Relaxed point defects in GaAlN2 (Pmc21)

Each is one defect in a periodic cell, named by the atoms that it adds and removes. Nearby atoms may have rearranged, and its site needn't be the most stable one. Unless it was free, the lattice is the bulk crystal's, which may come from another functional.

One interstitial K atom (Al16Ga16KN32, atomic moments summing to 0.7 μB), loosely relaxed in r2SCAN:
65
Lattice="-6.2897 5.4381 5.0925 -6.2897 5.4381 -5.0925 -6.2897 -5.4381 5.0925" pbc="T T T"
N -4.729 3.711 -3.252
N -7.875 3.687 -3.197
Ga -6.298 4.56 -2.52
Ga -6.053 1.039 -0.914
N -4.446 2.064 -0.942
N -7.946 1.933 -0.835
N -11.09 1.887 -0.691
N -9.45 4.473 -0.587
N -6.288 4.492 -0.566
N -10.892 7.378 -0.498
Ga -9.547 1.007 -0.097
Ga -3.198 0.95 -0.004
Al -10.98 3.599 0.048
Al -7.86 3.598 -0.015
Al -4.703 3.639 -0.011
Ga -9.394 6.306 -0.006
Al -11.002 9.15 -0.007
K -7.376 0.298 0.923
N -7.853 -1.908 1.914
N -4.752 -1.84 1.889
N -7.861 3.548 1.901
N -14.226 3.556 1.891
N -10.962 3.558 1.894
N -4.729 3.562 1.888
N -9.369 6.336 1.914
N -12.597 0.972 1.963
N -9.465 1.008 2.008
N -3.194 0.96 1.967
N -12.548 6.42 2.044
Al -10.873 7.358 2.288
Ga -12.594 4.44 2.378
Al -14.22 7.327 2.394
Al -14.183 1.798 2.527
Ga -6.295 4.512 2.529
Ga -9.451 -0.898 2.579
Ga -3.179 -0.893 2.551
Al -11.042 1.828 2.585
Ga -9.434 4.523 2.557
Al -4.719 1.833 2.661
Ga -6.247 -1.031 2.815
Al -7.931 1.915 2.824
N -6.302 0.936 2.856
N -12.594 4.363 4.307
N -14.151 1.78 4.398
N -7.871 -3.596 4.455
N -9.423 -0.893 4.526
N -11.037 1.86 4.463
N -15.708 4.539 4.513
N -9.467 4.53 4.512
N -6.305 4.515 4.488
N -6.298 -1.019 4.737
N -7.962 1.956 4.675
Ga -6.278 0.959 4.909
Al -14.165 3.506 5.005
Ga -6.322 -4.511 5.103
Al -7.919 -1.847 5.125
Ga -12.585 0.906 5.104
Ga -9.5 0.928 5.14
Al -11.048 3.65 5.068
Al -7.89 3.73 5.141
N -12.591 0.932 7.054
N -9.492 0.941 7.066
Ga -9.458 -0.908 7.645
Al -11.044 1.822 7.615
Al -14.154 1.78 7.669

Be in place of one Al atom (Al15BeGa16N32, charge +1), loosely relaxed in r2SCAN:
64
Lattice="-6.2897 5.4381 5.0925 -6.2897 5.4381 -5.0925 -6.2897 -5.4381 5.0925" pbc="T T T"
N -7.85 3.591 -3.174
N -4.698 3.556 -3.197
Ga -6.25 4.29 -2.45
Ga -9.451 4.517 -2.511
N -10.964 1.817 -0.754
N -7.851 1.844 -0.644
N -4.708 1.848 -0.638
N -6.302 4.495 -0.573
N -10.993 7.291 -0.648
N -9.485 4.455 -0.517
Ga -6.284 0.898 0.012
Ga -3.128 0.928 0.025
Ga -12.526 0.993 -0.027
Al -11.08 3.515 -0.041
Al -7.887 3.599 0.014
Al -4.705 3.618 0.024
Ga -12.559 6.332 0
Ga -9.428 6.341 -0.017
Al -11.001 9.06 0
Ga -9.444 0.923 0.054
N -11.472 3.039 1.798
N -7.87 -1.857 1.884
N -4.708 -1.841 1.867
N -12.343 1.621 1.86
N -7.855 3.566 1.905
N -4.747 3.585 1.909
N -14.273 3.66 1.879
N -6.269 0.941 1.971
N -3.075 0.942 1.986
N -9.44 0.959 2.01
N -12.551 6.326 1.974
N -9.434 6.351 1.962
Ga -6.288 -0.921 2.535
Ga -9.422 -0.888 2.555
Al -7.857 1.788 2.569
Al -4.698 1.814 2.555
Al -14.133 1.944 2.553
Ga -12.66 4.452 2.554
Ga -9.241 4.588 2.644
Ga -6.272 4.55 2.574
Al -14.148 7.203 2.563
Al -10.997 7.207 2.57
Be -10.817 1.726 2.697
N -7.863 -3.579 4.43
N -14.145 1.849 4.431
N -10.964 1.838 4.402
N -6.306 -0.959 4.499
N -9.454 -0.947 4.503
N -7.829 1.857 4.457
N -15.732 4.501 4.531
N -12.577 4.476 4.504
N -9.428 4.484 4.523
N -6.289 4.534 4.564
Al -7.893 -1.803 5.089
Ga -12.541 0.947 5.057
Ga -9.423 0.914 5.078
Al -14.16 3.623 5.093
Al -11.011 3.585 5.065
Al -7.839 3.609 5.115
N -12.578 0.948 7.03
N -9.423 0.962 7.033
Al -14.129 1.833 7.635
Al -10.989 1.821 7.58
Ga -9.491 -0.867 7.666

Be in place of one Al atom (Al39BeGa40N80, charge -1), relaxed in r2SCAN:
160
Lattice="12.5794 0 0 6.2897 5.4381 -10.1851 6.2897 10.8762 5.0925" pbc="T T T"
N 11.012 9.024 -8.296
N 14.153 9.021 -8.296
N 17.293 9.024 -8.296
N 20.442 8.952 -8.268
N 9.382 6.417 -8.193
N 12.569 6.388 -8.218
N 15.735 6.387 -8.218
N 18.921 6.416 -8.194
Ga 12.573 4.527 -7.639
Ga 15.732 4.527 -7.639
Ga 6.311 4.569 -7.641
Ga 9.413 4.569 -7.64
Be 7.864 7.263 -7.62
Al 10.965 7.254 -7.64
Al 14.152 7.252 -7.642
Al 17.339 7.254 -7.641
Ga 9.406 9.916 -7.642
Ga 18.9 9.916 -7.642
Ga 12.576 9.956 -7.641
Ga 15.73 9.956 -7.64
N 7.861 7.292 -5.809
N 14.151 7.29 -5.75
N 14.152 12.73 -5.751
N 6.289 4.488 -5.672
N 9.433 4.488 -5.671
N 12.579 4.491 -5.675
N 15.724 4.49 -5.676
N 11.01 7.292 -5.746
N 17.293 7.293 -5.747
N 9.438 9.931 -5.671
N 12.581 9.93 -5.674
N 15.723 9.93 -5.674
N 18.866 9.931 -5.671
N 11.008 12.731 -5.748
N 17.296 12.731 -5.748
N 20.442 12.73 -5.748
Al 4.721 3.624 -5.096
Al 7.862 3.623 -5.098
Al 11.002 3.624 -5.096
Al 14.151 3.622 -5.096
Ga 6.319 6.368 -5.132
Ga 9.403 6.369 -5.131
Ga 12.573 6.354 -5.094
Ga 15.73 6.354 -5.095
Al 7.863 9.03 -5.129
Al 11.005 9.055 -5.097
Al 14.152 9.056 -5.094
Al 17.3 9.055 -5.097
Ga 9.436 11.785 -5.095
Ga 12.58 11.791 -5.092
Ga 15.725 11.791 -5.092
Ga 18.87 11.785 -5.095
Al 14.151 14.499 -5.087
Al 17.29 14.5 -5.088
Al 20.441 14.496 -5.093
Al 23.592 14.5 -5.088
N 4.715 3.581 -3.203
N 7.861 3.582 -3.204
N 11.007 3.581 -3.203
N 14.151 3.582 -3.208
N 7.863 9.02 -3.217
N 11.01 9.021 -3.202
N 14.153 9.021 -3.201
N 17.296 9.022 -3.202
N 11.016 14.468 -3.2
N 14.152 14.457 -3.202
N 17.288 14.469 -3.2
N 20.442 14.464 -3.203
N 6.292 6.383 -3.14
N 9.433 6.383 -3.139
N 12.58 6.38 -3.127
N 15.724 6.38 -3.128
N 9.436 11.823 -3.128
N 12.58 11.821 -3.128
N 15.724 11.821 -3.128
N 18.868 11.824 -3.128
Ga 6.287 4.526 -2.553
Ga 9.434 4.526 -2.553
Al 11.003 7.25 -2.554
Al 7.863 7.253 -2.558
Al 17.302 7.25 -2.555
Ga 9.432 9.957 -2.552
Ga 18.875 9.957 -2.553
Al 20.442 12.696 -2.551
Al 4.712 1.816 -2.54
Al 7.861 1.818 -2.545
Al 11.01 1.815 -2.54
Al 14.151 1.815 -2.547
Ga 12.581 4.516 -2.538
Ga 15.72 4.517 -2.539
Al 14.152 7.252 -2.548
Ga 12.58 9.96 -2.545
Ga 15.726 9.96 -2.545
Al 11.01 12.703 -2.549
Al 14.152 12.701 -2.548
Al 17.294 12.703 -2.549
N 1.571 1.85 -0.674
N 4.709 1.85 -0.653
N 11.013 1.85 -0.654
N 7.861 1.851 -0.655
N 7.864 7.293 -0.66
N 11.01 7.289 -0.658
N 14.153 7.289 -0.657
N 17.296 7.289 -0.659
N 11.006 12.729 -0.658
N 14.151 12.726 -0.656
N 17.295 12.729 -0.658
N 20.44 12.731 -0.661
N 6.289 4.491 -0.585
N 9.435 4.491 -0.585
N 12.585 4.484 -0.576
N 15.718 4.484 -0.576
N 9.435 9.929 -0.585
N 12.58 9.929 -0.58
N 15.725 9.929 -0.58
N 18.869 9.929 -0.585
Ga 6.281 0.919 0.005
Ga 9.441 0.918 0.005
Al 4.714 3.616 0.002
Al 7.862 3.619 -0.003
Al 11.009 3.616 0.002
Al 14.151 3.588 0.041
Ga 12.583 6.343 0.006
Ga 15.725 6.343 0.006
Ga 6.292 6.352 -0.001
Ga 9.437 6.352 -0.001
Al 7.863 9.059 -0.002
Al 11.007 9.055 -0.001
Al 14.152 9.054 0
Al 17.298 9.055 -0.001
Ga 9.433 11.792 -0.002
Ga 12.578 11.793 0.003
Ga 15.724 11.793 0.003
Ga 18.867 11.792 -0.002
Ga 3.118 0.929 0.055
Ga 12.603 0.928 0.055
N 7.862 9.023 1.89
N 11.007 9.019 1.891
N 14.152 9.017 1.89
N 17.297 9.019 1.89
N 6.291 6.384 1.964
N 9.436 6.384 1.964
N 12.583 6.371 1.968
N 15.724 6.37 1.968
N 9.435 11.819 1.958
N 12.578 11.819 1.966
N 15.724 11.819 1.966
N 18.867 11.819 1.957
Al 4.714 7.247 2.546
Al 11.013 7.248 2.546
Al 14.153 7.245 2.545
Al 7.863 7.256 2.544
Ga 15.725 9.957 2.55
Ga 6.29 9.964 2.557
Ga 9.434 9.964 2.558
Ga 12.58 9.957 2.55
N 6.291 9.934 4.515
N 9.431 9.934 4.515
N 12.578 9.929 4.512
N 15.724 9.928 4.512
